Relaxed surfaces of BiS2Sc4 (Pnma)

Miller indices refer to the conventional cell with roughly a = 11.4 Å, b = 3.8 Å, c = 13.3 Å. A slab's termination, or an adsorbate's site, needn't be the most stable one. Unless it was free, the lattice is the bulk crystal's, which may come from another functional.

A (212) slab (16 Bi, 32 S and 64 Sc atoms, net moment 12.2 μB), relaxed in r2SCAN+rVV10 with the first 43 atoms held:
112
Lattice="13.6663 0 0 4.1812 14.7906 0 0 0 27.1528" pbc="T T F"
Sc 3.463 2.364 11.413
Sc 14.384 12.427 11.627
S 1.074 1.468 11.745
Sc 10.289 8.438 11.759
Bi 12.973 9.764 11.845
Sc 7.099 3.024 11.885
S 3.447 8.674 11.863
Sc 12.302 0.848 12.171
S 5.477 1.08 12.287
Sc 13.932 3.846 12.272
Sc 10.296 4.63 12.48
S 7.85 8.505 12.508
Sc 2.7 6.375 12.741
Bi 6.14 11.689 12.751
Sc 8.314 13.74 12.805
Bi 9.617 1.761 13.138
Sc 13.057 7.075 13.148
Sc 11.624 14.5 13.084
S 7.907 4.945 13.382
Sc 5.461 8.819 13.41
Sc 15.491 9.604 13.618
S 10.28 12.37 13.603
Sc 17.122 12.602 13.718
Bi 2.784 3.686 14.044
S 12.31 4.776 14.026
Sc 8.658 10.426 14.005
Sc 5.468 5.012 14.131
S 14.683 11.982 14.144
Sc 1.373 1.023 14.262
Sc 12.294 11.086 14.476
S 12.65 0.127 14.595
Sc 8.198 7.097 14.608
Sc 5.009 1.683 14.734
S 15.022 7.333 14.712
Bi 10.882 8.424 14.694
Sc 14.392 14.298 15.02
Sc 11.842 2.506 15.121
S 7.568 14.529 15.136
Sc 8.206 3.29 15.329
S 5.759 7.164 15.357
Sc 14.276 5.034 15.59
Bi 4.049 10.349 15.6
Sc 6.223 12.4 15.654
S 11.811 7.302 7.662
Sc 3.485 9.854 7.806
Bi 7.018 6.111 8.049
S 2.862 7.426 8.323
Sc 5.77 12.219 8.262
S 5.123 14.698 8.263
Sc 3.382 0.668 8.492
S 3.018 3.081 8.557
Sc 9.515 7.558 8.578
Bi 14.803 11.21 8.75
Sc 5.567 3.582 8.842
Sc 16.62 13.527 8.937
Sc 12.367 9.32 8.992
S 5.655 9.865 9.01
S 7.599 2.206 9.346
Sc 9.016 4.262 9.329
Sc 0.76 2.196 9.371
Sc 2.403 5.251 9.575
S 9.938 9.815 9.559
Bi 8.362 12.922 9.618
Sc 12.316 6.049 9.801
Sc 4.859 7.676 9.885
Sc 6.146 0.302 10.037
Bi 11.704 3.068 9.953
Sc 9.511 0.938 10.332
Sc 15.199 8.507 10.267
S 9.952 6.243 10.6
Sc 7.585 10.185 10.623
Sc 3.913 10.94 10.742
S 12.302 13.633 10.707
Sc 5.599 13.986 10.831
Bi 4.863 5.029 11.235
S 14.408 6.188 11.194
Sc 7.543 6.339 11.245
Sc 10.696 11.696 11.203
S 16.793 13.291 11.365
Bi 7.547 0.379 15.924
Sc 10.912 5.766 15.998
Sc 9.51 13.148 15.98
S 5.903 3.605 16.283
Sc 3.36 7.418 16.343
S 8.128 11.018 16.39
Sc 13.468 8.297 16.451
Sc 14.974 11.232 16.602
S 10.15 3.57 16.904
Sc 6.527 9.065 16.917
Sc 3.483 3.746 16.984
Sc 17.078 14.553 17.045
Bi 0.838 2.321 17.148
Sc 10.113 9.759 17.099
S 12.547 10.597 17.144
Sc 6.262 5.841 17.385
Sc 3.031 0.33 17.541
S 12.853 6.055 17.575
S 14.756 13.565 17.622
Sc 9.888 1.234 17.695
Bi 8.78 7.192 17.836
Sc 12.216 12.977 17.779
Sc 5.949 1.627 17.922
S 5.408 13.293 18.052
Sc 12.249 3.657 18.193
Sc 4.122 11.086 18.356
S 3.995 5.674 18.538
Sc 15.141 6.042 18.573
Sc 7.395 11.868 18.602
Bi 15.535 8.992 18.733
Bi 9.547 13.764 19.083
Sc 4.561 7.966 19.306
S 6.068 9.912 19.41
